Relaxed structures: F-43m CdSe(110) on P-4m2 AlInAs2(100) [zincblende (110)]

1 cell of CdSe(110) on 1 of AlInAs2(100), with [1-10] along [010]; the film is strained by −3.5% and −4.2% in the plane and +4.0% along its normal. The learned potential PET-MAD placed the film on the substrate, for up to three pairs of terminations. DFT then relaxed up to 6 Å on each side of the interface, with the rest of the substrate held and the rest of the film rigid, and the same atoms of each slab alone.

The interface (6 Al, 12 As, 11 Cd, 6 In and 11 Se atoms), relaxed in r2SCAN+rVV10:
46
Lattice="4.1398 0 0 0 5.8982 0 0 0 61.44" pbc="T T F"
As 2.068 4.077 6.889
In 4.138 5.458 7.543
As 0.001 1.599 9.135
Al 2.072 2.947 9.07
As 2.074 4.267 11.192
In 0.004 5.884 11.231
As 0 1.601 13.276
Al 2.07 2.949 13.276
In 0 0 15.346
As 2.07 4.297 15.346
As 0 1.601 17.416
Al 2.07 2.949 17.416
In 0 0 19.486
As 2.07 4.297 19.486
As 0 1.601 21.556
Al 2.07 2.949 21.556
In 0 0 23.626
As 2.07 4.297 23.626
As 4.133 1.599 25.695
Al 2.063 2.948 25.691
In 4.128 0.006 27.771
As 2.058 4.307 27.756
As 4.125 1.587 29.849
Al 2.055 2.894 29.771
Se 2.053 4.182 31.845
Cd 4.123 5.845 31.826
Cd 2.041 2.764 34.095
Se 4.111 1.176 34.158
Se 2.035 4.125 36.354
Cd 4.105 5.715 36.394
Se 4.099 1.2 38.617
Cd 2.028 2.785 38.618
Se 2.029 4.149 40.865
Cd 4.098 5.734 40.866
Se 4.099 1.2 43.112
Cd 2.028 2.785 43.113
Se 2.029 4.149 45.36
Cd 4.098 5.734 45.361
Se 4.099 1.2 47.607
Cd 2.028 2.785 47.608
Cd 4.104 5.683 49.795
Se 2.033 4.093 49.898
Se 4.103 1.205 52.006
Cd 2.033 2.797 52.239
Cd 4.104 5.26 53.785
Se 2.035 3.972 54.569

The strained slab of F-43m CdSe(110) alone (11 Cd and 11 Se atoms), relaxed in r2SCAN+rVV10:
22
Lattice="4.1398 0 0 0 5.8982 0 0 0 36" pbc="T T F"
Se 2.025 3.98 6.544
Cd 4.095 5.269 7.325
Cd 2.027 2.808 8.874
Se 4.096 1.215 9.106
Se 2.022 4.104 11.216
Cd 4.092 5.694 11.316
Se 4.089 1.21 13.504
Cd 2.019 2.796 13.505
Se 2.019 4.159 15.752
Cd 4.088 5.745 15.753
Se 4.089 1.21 17.999
Cd 2.019 2.796 18
Se 2.019 4.159 20.247
Cd 4.088 5.745 20.248
Se 4.089 1.21 22.494
Cd 2.019 2.796 22.495
Cd 4.094 5.693 24.682
Se 2.023 4.103 24.785
Se 4.093 1.216 26.892
Cd 2.024 2.807 27.126
Cd 4.095 5.27 28.672
Se 2.025 3.982 29.456

The interface (6 Al, 12 As, 11 Cd, 6 In and 11 Se atoms), relaxed in r2SCAN+rVV10:
46
Lattice="4.1398 0 0 0 5.8982 0 0 0 61.44" pbc="T T F"
As 4.136 1.471 6.76
Al 2.066 2.555 7.503
In 0.002 0.035 8.992
As 2.07 4.321 9.17
As 0 1.577 11.157
Al 2.07 2.933 11.212
In 0 0 13.255
As 2.07 4.297 13.255
As 0 1.601 15.325
Al 2.07 2.949 15.325
In 0 0 17.395
As 2.07 4.297 17.395
As 0 1.601 19.465
Al 2.07 2.949 19.465
In 0 0 21.535
As 2.07 4.297 21.535
As 0 1.601 23.605
Al 2.07 2.949 23.605
As 2.07 4.306 25.649
In 0 0.011 25.691
Al 2.07 2.958 27.706
As 0 1.617 27.768
As 2.069 4.287 29.736
In 0.001 5.829 29.765
Cd 2.072 2.86 31.889
Se 0.001 1.228 32.06
Se 2.069 4.095 34.227
Cd 4.139 5.676 34.275
Se 4.138 1.167 36.49
Cd 2.07 2.755 36.486
Se 2.066 4.113 38.729
Cd 4.135 5.699 38.73
Se 4.136 1.164 40.976
Cd 2.065 2.75 40.977
Se 2.066 4.113 43.224
Cd 4.135 5.699 43.225
Se 4.136 1.164 45.471
Cd 2.065 2.75 45.472
Se 2.066 4.113 47.718
Cd 4.135 5.699 47.719
Cd 2.071 2.698 49.906
Se 0 1.108 50.009
Se 2.07 4.119 52.117
Cd 0.001 5.711 52.351
Cd 2.072 2.275 53.896
Se 0.002 0.987 54.68
